Relaxed structures from a DFT study of the asymmetric 27.8° grain boundary (2 -8 7)/(-10 4 1) (Σ13) in CsCl-type NiAl

They can include metastable forms and reference structures, such as a clean host or a free molecule. Learned potentials proposed many of the starting structures, and made any amorphous part.

A form of the boundary (119 Al and 119 Ni atoms), relaxed in r2SCAN:
238
Lattice="8.5913 0 0.0077 2.8638 10.3254 -0.0007 -0.9119 4.9289 32.1152" pbc="T T T"
Al 3.335 5.861 0.056
Ni 9.529 6.484 0.261
Al 7.151 7.162 0.47
Ni 4.77 7.85 0.55
Al 2.382 8.49 0.582
Ni 8.593 9.14 0.768
Al 6.21 9.804 0.993
Al 7.173 0.778 1.175
Ni 4.8 1.463 1.238
Ni 3.838 10.442 1.152
Al 2.382 2.113 1.493
Ni 8.596 2.746 1.711
Al 6.2 3.438 1.71
Ni 3.82 4.149 1.727
Al 1.404 4.759 2.026
Ni 7.593 5.379 2.135
Al 5.246 6.139 2.233
Ni 2.873 6.769 2.238
Al 9.073 7.366 2.519
Ni 6.686 8.095 2.805
Ni 10.529 9.339 2.838
Al 4.329 8.734 2.851
Al 8.128 10.041 3.014
Ni 5.723 10.694 3.305
Al 0.473 1.013 3.407
Ni 6.696 1.738 3.419
Al 4.283 2.418 3.417
Ni 1.85 3.023 3.782
Al 8.104 3.692 3.939
Ni 5.675 4.482 3.948
Al 3.318 5.049 3.933
Al 7.21 6.305 4.327
Ni 9.551 5.615 4.497
Al 2.471 7.579 4.487
Ni 4.89 7.037 4.574
Ni 8.652 8.229 4.73
Al 9.95 10.255 5.049
Ni 4.776 0.81 5.065
Ni 3.799 9.603 5.182
Al 6.344 9.038 5.304
Ni 3.731 3.352 5.515
Al 2.331 1.293 5.593
Al 6.05 2.826 5.584
Ni 8.448 1.861 5.659
Al 1.54 3.887 6.248
Ni 3.307 5.769 6.18
Ni 7.834 4.303 6.333
Al 5.786 5.608 6.513
Al 8.529 6.571 6.589
Ni 1.865 7.991 6.657
Al 4.295 7.902 6.924
Ni 8.508 9.622 6.87
Ni 4.104 1.593 7.206
Al 2.613 10.133 7.346
Ni 6.668 7.986 7.647
Al 6.383 1.551 7.709
Ni 5.011 10.163 7.689
Al 4.123 3.923 7.827
Ni 0.136 2.079 8.13
Al 2.297 6.113 8.23
Ni 6.537 3.95 8.42
Al 9.064 8.125 8.6
Ni 4.742 6.175 8.675
Al 7.21 10.195 8.771
Al 2.437 2.051 8.863
Al 9.016 4.255 8.982
Ni 2.922 8.341 9.048
Al 7.134 6.254 9.303
Ni 9.663 10.303 9.393
Ni 4.812 2.203 9.602
Al 5.282 8.425 9.628
Ni 2.802 4.35 9.882
Al 3.459 10.589 9.888
Al 7.216 2.334 10.18
Ni 9.501 6.357 10.209
Al 5.238 4.463 10.442
Ni 7.639 8.486 10.47
Ni 5.79 10.662 10.67
Ni 0.982 2.504 10.784
Al 3.366 6.582 10.758
Ni 7.648 4.592 11.071
Al 10.067 8.634 11.093
Al 8.159 10.791 11.322
Ni 5.761 6.697 11.374
Al 3.36 2.596 11.558
Ni 3.866 8.843 11.633
Al 1.434 4.678 11.866
Ni 10.554 10.93 11.898
Al 8.119 6.797 12.146
Ni 5.765 2.746 12.151
Al 6.222 8.937 12.379
Ni 3.841 4.854 12.467
Al 4.323 11.087 12.588
Al 8.146 2.862 12.832
Ni 1.933 6.921 12.772
Al 6.238 4.972 13.111
Ni 8.612 9.067 13.053
Ni 6.696 11.194 13.307
Al 4.331 7.101 13.382
Ni 1.932 2.973 13.567
Al 2.424 9.214 13.652
Ni 8.621 5.087 13.851
Al 9.103 11.342 13.909
Ni 6.705 7.211 14.102
Al 4.333 3.127 14.186
Ni 4.795 9.347 14.333
Al 2.424 5.224 14.488
Ni 2.899 11.471 14.568
Ni 6.727 3.259 14.831
Al 9.1 7.346 14.759
Al 7.183 9.472 15.019
Ni 4.82 5.379 15.105
Al 5.275 11.59 15.285
Ni 2.908 7.496 15.366
Al 0.512 3.376 15.552
Ni 9.578 9.619 15.626
Al 7.198 5.493 15.811
Ni 7.665 11.733 15.906
Al 5.286 7.622 16.059
Ni 2.907 3.511 16.212
Al 3.374 9.751 16.306
Ni 0.994 5.626 16.491
Al 10.06 11.868 16.565
Al 5.298 3.654 16.832
Ni 7.664 7.748 16.751
Ni 5.752 9.865 17.013
Al 3.39 5.773 17.099
Ni 3.845 11.985 17.287
Al 1.472 7.898 17.359
Ni 7.673 3.773 17.549
Al 8.148 10.02 17.63
Ni 5.777 5.897 17.785
Al 6.239 12.117 17.931
Ni 3.867 8.034 18.016
Al 1.469 3.902 18.209
Ni 1.951 10.157 18.266
Al 8.148 6.03 18.466
Ni 8.64 12.271 18.551
Al 6.241 8.144 18.735
Ni 3.876 4.05 18.81
Al 4.334 10.272 19.007
Ni 1.961 6.177 19.065
Ni 8.64 8.323 19.346
Al 2.426 12.382 19.285
Al 6.249 4.158 19.53
Al 4.35 6.307 19.738
Ni 6.731 10.39 19.65
Al 2.453 8.447 19.972
Ni 4.807 12.498 19.967
Ni 0.018 4.314 20.22
Al 9.138 10.566 20.252
Ni 6.707 6.401 20.485
Al 7.212 12.648 20.559
Ni 4.811 8.547 20.743
Al 2.413 4.454 20.796
Al 0.506 6.61 21.025
Ni 2.924 10.652 21.047
Ni 9.591 12.74 21.334
Ni 4.782 4.582 21.447
Al 7.206 8.663 21.359
Ni 2.933 6.758 21.647
Al 5.334 10.781 21.675
Ni 1.071 8.887 21.908
Al 3.356 12.91 21.938
Al 7.114 4.656 22.23
Ni 7.77 10.894 22.235
Al 5.29 6.819 22.49
Ni 5.76 13.042 22.516
Ni 0.909 4.941 22.725
Al 3.438 8.99 22.815
Ni 7.65 6.903 23.069
Al 1.557 10.989 23.135
Al 3.362 5.049 23.347
Al 8.135 13.194 23.254
Ni 5.83 9.069 23.443
Al 1.508 7.119 23.518
Ni 4.035 11.294 23.698
Al 8.275 9.131 23.888
Ni 10.436 13.166 23.987
Al 6.449 11.321 24.291
Ni 5.561 5.081 24.429
Al 4.189 13.693 24.409
Ni 3.904 7.259 24.471
Al 7.959 5.111 24.772
Ni 6.468 13.651 24.912
Ni 2.064 5.622 25.248
Al 6.277 7.342 25.194
Ni 8.707 7.253 25.461
Al 2.043 8.673 25.529
Al 4.786 9.636 25.605
Ni 2.738 10.941 25.785
Ni 7.265 9.475 25.938
Al 9.032 11.357 25.87
Al 4.522 12.418 26.533
Ni 2.124 13.383 26.458
Al 8.241 13.952 26.524
Ni 6.841 11.892 26.603
Al 4.228 6.206 26.813
Ni 6.773 5.641 26.935
Al 0.622 4.99 27.069
Ni 5.796 14.434 27.053
Ni 1.92 7.015 27.387
Ni 5.683 8.207 27.544
Al 8.101 7.665 27.63
Ni 1.021 9.629 27.621
Al 3.362 8.939 27.791
Al 7.255 10.195 28.185
Ni 4.897 10.762 28.169
Al 2.468 11.552 28.179
Ni 8.722 12.221 28.336
Al 6.29 12.826 28.7
Ni 3.876 13.506 28.699
Al 10.099 14.232 28.711
Ni 4.849 4.55 28.813
Al 2.444 5.203 29.104
Ni 0.043 5.905 29.28
Al 6.243 6.51 29.267
Ni 3.886 7.149 29.313
Al 1.5 7.878 29.598
Ni 7.699 8.475 29.88
Al 5.326 9.105 29.885
Ni 2.98 9.865 29.983
Al 9.169 10.485 30.091
Ni 6.753 11.095 30.391
Al 4.372 11.807 30.408
Ni 1.976 12.498 30.407
Al 8.19 13.131 30.625
Ni 5.773 13.782 30.88
Al 3.399 14.466 30.942
Ni 6.734 4.802 30.966
Al 4.362 5.44 31.125
Ni 1.979 6.104 31.35
Al 8.19 6.754 31.536
Ni 5.802 7.394 31.568
Al 3.421 8.082 31.648
Ni 1.043 8.76 31.857
Al 7.237 9.384 32.062
Ni 4.816 10.092 32.115

A form of the boundary (119 Al and 119 Ni atoms), relaxed in r2SCAN:
238
Lattice="8.5913 0 0.008 2.8638 10.3254 -0.0034 -0.9132 4.9375 32.1143" pbc="T T T"
Ni 5.728 5.163 0
Al 3.335 5.861 0.056
Ni 9.53 6.484 0.261
Al 7.152 7.161 0.47
Ni 4.77 7.85 0.55
Al 2.382 8.49 0.582
Ni 8.593 9.14 0.768
Al 6.21 9.804 0.993
Al 7.173 0.778 1.175
Ni 4.799 1.463 1.237
Ni 3.838 10.442 1.152
Al 2.382 2.114 1.493
Ni 8.595 2.746 1.711
Al 6.2 3.438 1.71
Ni 3.819 4.149 1.727
Al 1.403 4.759 2.026
Ni 7.592 5.378 2.136
Al 5.246 6.139 2.233
Ni 2.873 6.769 2.238
Al 9.072 7.366 2.52
Ni 6.685 8.095 2.805
Ni 10.528 9.339 2.837
Al 4.328 8.734 2.851
Al 8.128 10.04 3.013
Ni 5.723 10.694 3.304
Al 0.473 1.012 3.407
Ni 6.696 1.738 3.418
Al 4.282 2.418 3.417
Ni 1.849 3.023 3.781
Al 8.104 3.692 3.94
Ni 5.674 4.482 3.949
Al 3.317 5.05 3.933
Al 7.209 6.305 4.327
Ni 9.55 5.616 4.495
Al 2.471 7.58 4.488
Ni 4.888 7.037 4.573
Ni 8.651 8.228 4.731
Al 9.949 10.254 5.049
Ni 4.775 0.809 5.064
Ni 3.799 9.604 5.183
Al 6.344 9.037 5.305
Ni 3.731 3.352 5.515
Al 2.331 1.293 5.593
Al 6.05 2.824 5.583
Ni 8.448 1.86 5.659
Al 1.54 3.888 6.246
Ni 3.307 5.769 6.18
Ni 7.833 4.299 6.336
Al 5.785 5.607 6.513
Al 8.529 6.568 6.59
Ni 1.865 7.99 6.658
Al 4.296 7.902 6.923
Ni 8.508 9.623 6.87
Ni 4.104 1.593 7.206
Al 2.612 10.132 7.346
Ni 6.669 7.985 7.647
Al 6.384 1.552 7.71
Ni 5.011 10.164 7.688
Al 4.122 3.923 7.828
Ni 0.137 2.078 8.13
Al 2.298 6.112 8.23
Ni 6.536 3.951 8.423
Al 9.064 8.124 8.6
Ni 4.742 6.174 8.675
Al 7.21 10.195 8.771
Al 2.437 2.05 8.864
Al 9.015 4.255 8.982
Ni 2.921 8.341 9.048
Al 7.133 6.254 9.303
Ni 9.663 10.302 9.393
Ni 4.812 2.201 9.602
Al 5.282 8.425 9.627
Ni 2.801 4.349 9.883
Al 3.458 10.588 9.888
Al 7.216 2.333 10.18
Ni 9.5 6.356 10.21
Al 5.237 4.463 10.443
Ni 7.638 8.485 10.47
Ni 5.79 10.661 10.67
Ni 0.982 2.504 10.784
Al 3.365 6.581 10.758
Ni 7.647 4.591 11.071
Al 10.066 8.634 11.093
Al 8.159 10.79 11.322
Ni 5.76 6.697 11.375
Al 3.36 2.596 11.559
Ni 3.865 8.843 11.633
Al 1.433 4.678 11.866
Ni 10.554 10.93 11.898
Al 8.118 6.797 12.146
Ni 5.765 2.745 12.151
Al 6.221 8.937 12.379
Ni 3.841 4.854 12.468
Al 4.323 11.086 12.588
Al 8.146 2.861 12.833
Ni 1.932 6.921 12.772
Al 6.237 4.972 13.111
Ni 8.611 9.067 13.053
Ni 6.696 11.194 13.307
Al 4.331 7.101 13.383
Ni 1.932 2.972 13.567
Al 2.423 9.213 13.652
Ni 8.621 5.087 13.851
Al 9.103 11.342 13.909
Ni 6.705 7.21 14.102
Al 4.333 3.127 14.187
Ni 4.795 9.347 14.333
Al 2.424 5.224 14.488
Ni 2.899 11.471 14.569
Ni 6.727 3.259 14.831
Al 9.1 7.346 14.759
Al 7.182 9.472 15.019
Ni 4.82 5.379 15.105
Al 5.274 11.59 15.285
Ni 2.908 7.496 15.366
Al 0.512 3.376 15.553
Ni 9.578 9.618 15.627
Al 7.198 5.493 15.812
Ni 7.665 11.733 15.907
Al 5.286 7.622 16.059
Ni 2.907 3.511 16.211
Al 3.374 9.751 16.306
Ni 0.994 5.626 16.491
Al 10.06 11.868 16.565
Al 5.297 3.654 16.833
Ni 7.664 7.748 16.752
Ni 5.752 9.865 17.013
Al 3.389 5.773 17.099
Ni 3.845 11.985 17.287
Al 1.472 7.898 17.359
Ni 7.673 3.773 17.549
Al 8.148 10.02 17.63
Ni 5.777 5.897 17.785
Al 6.239 12.117 17.931
Ni 3.867 8.034 18.016
Al 1.469 3.902 18.209
Ni 1.951 10.157 18.267
Al 8.148 6.031 18.466
Ni 8.64 12.272 18.551
Al 6.241 8.144 18.735
Ni 3.876 4.05 18.811
Al 4.334 10.272 19.007
Ni 1.961 6.178 19.065
Ni 8.64 8.323 19.346
Al 2.426 12.383 19.285
Al 6.249 4.158 19.53
Al 4.35 6.307 19.739
Ni 6.731 10.39 19.65
Al 2.453 8.448 19.972
Ni 4.807 12.499 19.967
Ni 0.018 4.314 20.22
Al 9.139 10.566 20.252
Ni 6.706 6.401 20.485
Al 7.212 12.648 20.559
Ni 4.811 8.547 20.743
Al 2.413 4.454 20.796
Al 0.505 6.61 21.025
Ni 2.925 10.653 21.047
Ni 9.59 12.74 21.334
Ni 4.782 4.583 21.448
Al 7.206 8.663 21.36
Ni 2.934 6.759 21.648
Al 5.335 10.781 21.675
Ni 1.072 8.888 21.908
Al 3.356 12.911 21.938
Al 7.114 4.656 22.23
Ni 7.77 10.895 22.235
Al 5.29 6.819 22.491
Ni 5.759 13.043 22.516
Ni 0.909 4.942 22.725
Al 3.438 8.99 22.815
Ni 7.65 6.903 23.07
Al 1.557 10.989 23.136
Al 3.362 5.049 23.347
Al 8.134 13.194 23.254
Ni 5.83 9.07 23.443
Al 1.507 7.12 23.518
Ni 4.036 11.293 23.695
Al 8.274 9.132 23.888
Ni 10.435 13.166 23.988
Al 6.45 11.322 24.29
Ni 5.561 5.081 24.43
Al 4.188 13.692 24.408
Ni 3.903 7.259 24.471
Al 7.96 5.112 24.772
Ni 6.467 13.651 24.912
Ni 2.063 5.621 25.248
Al 6.276 7.342 25.195
Ni 8.707 7.255 25.46
Al 2.043 8.676 25.528
Al 4.787 9.638 25.605
Ni 2.738 10.945 25.782
Ni 7.265 9.475 25.938
Al 9.032 11.356 25.872
Al 4.522 12.42 26.535
Ni 2.124 13.384 26.459
Al 8.241 13.951 26.525
Ni 6.841 11.892 26.603
Al 4.228 6.207 26.813
Ni 6.773 5.64 26.935
Al 0.622 4.99 27.069
Ni 5.796 14.435 27.054
Ni 1.921 7.016 27.387
Ni 5.683 8.207 27.545
Al 8.101 7.664 27.63
Ni 1.022 9.628 27.623
Al 3.363 8.939 27.791
Al 7.255 10.194 28.185
Ni 4.897 10.762 28.169
Al 2.468 11.553 28.178
Ni 8.722 12.221 28.337
Al 6.29 12.826 28.701
Ni 3.876 13.506 28.7
Al 10.099 14.232 28.711
Ni 4.849 4.55 28.814
Al 2.444 5.204 29.105
Ni 0.044 5.906 29.281
Al 6.244 6.51 29.267
Ni 3.886 7.149 29.313
Al 1.5 7.878 29.598
Ni 7.699 8.475 29.88
Al 5.326 9.105 29.885
Ni 2.979 9.866 29.982
Al 9.168 10.485 30.092
Ni 6.753 11.095 30.391
Al 4.372 11.806 30.408
Ni 1.977 12.498 30.407
Al 8.19 13.131 30.625
Ni 5.773 13.781 30.881
Al 3.399 14.466 30.943
Ni 6.734 4.802 30.966
Al 4.362 5.44 31.125
Ni 1.979 6.104 31.351
Al 8.19 6.754 31.536
Ni 5.802 7.394 31.568
Al 3.42 8.083 31.648
Ni 1.042 8.76 31.857
Al 7.236 9.384 32.062

A form of the boundary (120 Al and 120 Ni atoms), relaxed in r2SCAN:
240
Lattice="8.5913 0 0.0083 2.8638 10.3254 -0.0034 3.4326 -2.6106 32.5825" pbc="T T T"
Al 1.432 5.163 0
Ni 7.633 5.818 0.23
Al 5.25 6.493 0.251
Ni 2.856 7.176 0.292
Al 9.067 7.814 0.529
Ni 6.678 8.458 0.713
Al 4.302 9.128 0.799
Ni 10.502 9.801 0.881
Al 5.256 0.123 1.052
Ni 2.869 0.775 1.212
Al 9.071 1.433 1.392
Ni 6.689 2.107 1.475
Al 4.296 2.783 1.533
Ni 1.896 3.43 1.712
Al 8.103 4.097 1.92
Ni 5.73 4.787 1.993
Al 3.342 5.433 1.979
Ni 9.524 6.099 2.288
Al 7.168 6.749 2.461
Ni 4.79 7.415 2.521
Al 10.991 8.095 2.564
Ni 8.621 8.691 2.803
Al 6.232 9.357 2.943
Ni 3.867 10.007 3.108
Al 7.175 0.396 3.179
Ni 4.766 1.083 3.258
Al 2.36 1.726 3.462
Ni 8.556 2.411 3.698
Al 6.184 3.09 3.733
Ni 3.783 3.761 3.695
Al 9.98 4.374 3.963
Ni 2.899 6.345 4.083
Ni 7.605 5.038 4.207
Al 5.26 5.72 4.263
Al 9.187 6.908 4.711
Ni 6.767 7.605 4.771
Ni 10.53 8.961 4.8
Al 4.292 8.261 4.898
Al 8.15 9.653 4.97
Ni 2.897 -0.056 5.136
Al 9.072 0.63 5.303
Ni 6.67 1.398 5.422
Al 4.272 2.075 5.415
Ni 1.848 2.728 5.723
Al 3.241 4.751 5.837
Al 8.141 3.364 5.982
Ni 5.705 4.069 6.035
Ni 11.134 7.12 6.392
Ni 4.935 6.552 6.569
Al 7.288 5.891 6.657
Ni 8.554 8.023 6.758
Al 7.211 -0.421 6.996
Ni 4.756 0.394 7.043
Al 6.174 8.612 7.023
Al 2.342 0.948 7.245
Ni 9.669 5.199 7.212
Ni 3.819 9.31 7.172
Ni 3.755 3.019 7.513
Ni 8.606 1.46 7.569
Al 6.13 2.297 7.702
Al 3.539 5.378 8.225
Ni 7.9 3.649 8.399
Al 10.279 7.452 8.463
Ni 5.948 5.353 8.699
Al 10.28 3.324 8.838
Al 8.335 9.41 8.846
Ni 4.22 7.576 8.91
Al 4.004 1.314 9.179
Ni 7.969 -0.677 9.319
Al 8.399 5.69 9.335
Al 1.773 -0.466 9.692
Al 6.491 7.618 9.676
Ni 4.027 3.616 9.928
Al 8.341 1.639 10.008
Ni 10.718 5.655 10.137
Al 6.45 3.655 10.377
Ni 8.906 7.791 10.487
Al 4.582 5.865 10.71
Ni 4.079 -0.453 10.767
Ni 2.225 1.736 10.833
Ni 8.906 3.816 11.008
Al 11.311 7.953 10.973
Al 6.511 -0.208 11.251
Ni 6.993 5.917 11.344
Al 4.622 1.866 11.621
Ni 5.062 8.146 11.598
Ni 8.923 -0.051 11.782
Al 2.652 3.972 11.833
Al 9.351 6.054 12.106
Ni 7.034 2.021 12.159
Ni 5.08 4.127 12.399
Al 7.441 8.166 12.384
Al 2.655 0.029 12.613
Ni 11.754 6.254 12.709
Al 9.381 2.14 12.808
Ni 9.835 8.329 12.983
Al 7.469 4.239 13.074
Ni 5.07 0.117 13.268
Al 5.545 6.368 13.337
Ni 3.144 2.262 13.559
Al 12.226 8.509 13.596
Ni 9.83 4.358 13.82
Al 7.472 0.273 13.858
Ni 7.915 6.457 14.08
Al 5.558 2.402 14.158
Ni 6.006 8.599 14.317
Al 3.643 4.522 14.428
Ni 9.835 0.412 14.557
Al 10.315 6.621 14.712
Ni 7.943 2.519 14.791
Al 8.404 8.729 14.987
Ni 6.034 4.654 15.064
Al 3.634 0.525 15.253
Ni 4.118 6.78 15.32
Al 10.315 2.645 15.527
Ni 10.803 8.884 15.572
Ni 6.03 0.672 15.845
Al 8.407 4.764 15.789
Al 6.501 6.891 16.04
Ni 4.12 2.795 16.139
Al 4.596 9.01 16.285
Ni 10.799 4.901 16.439
Al 8.418 0.804 16.537
Ni 8.889 7.024 16.732
Al 6.512 2.932 16.788
Ni 4.116 -1.189 17.005
Al 4.604 5.05 17.051
Ni 10.801 0.915 17.257
Al 11.285 7.171 17.325
Ni 8.885 3.042 17.514
Al 6.515 -1.034 17.591
Ni 6.976 5.177 17.787
Al 4.605 1.075 17.865
Ni 5.084 7.283 18.021
Al 11.276 3.174 18.15
Ni 8.914 -0.904 18.261
Al 9.361 5.293 18.42
Ni 7.004 1.238 18.497
Al 7.447 7.422 18.72
Ni 5.089 3.337 18.757
Al 2.693 -0.814 18.982
Ni 11.775 5.433 19.019
Al 9.374 1.327 19.24
Ni 9.849 7.578 19.31
Al 7.45 3.456 19.503
Ni 5.084 -0.634 19.594
Al 5.538 5.555 19.77
Ni 3.165 1.441 19.869
Al 12.264 7.667 19.965
Al 7.478 -0.471 20.193
Ni 9.839 3.568 20.179
Ni 7.885 5.674 20.419
Al 5.568 1.642 20.472
Al 12.267 3.723 20.744
Ni 5.996 7.746 20.796
Ni 9.857 -0.45 20.979
Al 10.297 5.83 20.956
Ni 7.926 1.778 21.234
Al 8.408 7.903 21.327
Al 3.608 -0.258 21.604
Ni 6.013 3.879 21.569
Ni 12.694 5.96 21.745
Ni 10.84 8.148 21.81
Al 10.337 1.83 21.868
Ni 6.013 -0.096 22.091
Al 8.469 4.04 22.201
Ni 4.201 2.04 22.44
Ni 10.892 4.08 22.65
Al 6.578 6.056 22.57
Al 8.428 0.078 22.902
Al 13.146 8.161 22.886
Al 6.52 2.006 23.243
Ni 6.95 8.373 23.259
Al 10.915 6.381 23.398
Al 6.584 -1.714 23.731
Ni 10.699 0.119 23.667
Al 4.639 4.371 23.739
Ni 8.971 2.342 23.879
Al 4.64 0.243 24.114
Ni 7.019 4.046 24.179
Al 11.38 2.317 24.352
Al 8.789 5.398 24.876
Ni 6.313 6.236 25.009
Ni 11.164 4.676 25.065
Al 12.577 6.748 25.333
Ni 11.1 -1.615 25.406
Ni 5.25 2.496 25.365
Ni 10.163 7.302 25.535
Al 8.745 -0.917 25.554
Al 7.708 8.116 25.581
Ni 6.365 -0.328 25.82
Al 7.631 1.804 25.921
Ni 9.984 1.143 26.009
Ni 3.786 0.575 26.185
Ni 9.214 3.626 26.543
Al 6.778 4.332 26.595
Al 11.678 2.944 26.74
Ni 13.071 4.968 26.854
Al 10.647 5.621 27.163
Ni 8.249 6.298 27.155
Al 5.847 7.065 27.274
Ni 12.022 7.751 27.442
Al 6.769 -1.958 27.608
Al 10.627 -0.566 27.679
Ni 4.389 -1.266 27.777
Ni 8.152 0.09 27.806
Al 5.733 0.788 27.866
Al 9.659 1.976 28.315
Ni 7.314 2.657 28.37
Ni 12.02 1.35 28.495
Al 4.94 3.321 28.615
Al 8.735 4.605 28.845
Ni 11.136 3.934 28.883
Ni 6.363 5.284 28.88
Al 12.56 5.969 29.116
Ni 10.153 6.612 29.32
Al 7.744 7.3 29.398
Ni 11.052 -2.311 29.47
Al 8.687 -1.662 29.635
Ni 6.298 -0.996 29.775
Al 3.928 -0.399 30.013
Ni 10.129 0.281 30.057
Al 7.751 0.946 30.117
Ni 5.395 1.597 30.289
Al 11.577 2.262 30.598
Ni 9.189 2.909 30.584
Al 6.816 3.598 30.657
Ni 13.023 4.265 30.866
Al 10.623 4.913 31.044
Ni 8.23 5.588 31.103
Al 5.848 6.262 31.185
Ni 12.05 6.921 31.366
Al 9.663 7.573 31.526
Ni 4.417 -2.105 31.697
Al 10.617 -1.433 31.779
Ni 8.241 -0.763 31.865
Al 5.852 -0.118 32.049
Ni 12.063 0.52 32.286
Al 9.669 1.202 32.326
Ni 7.286 1.877 32.348
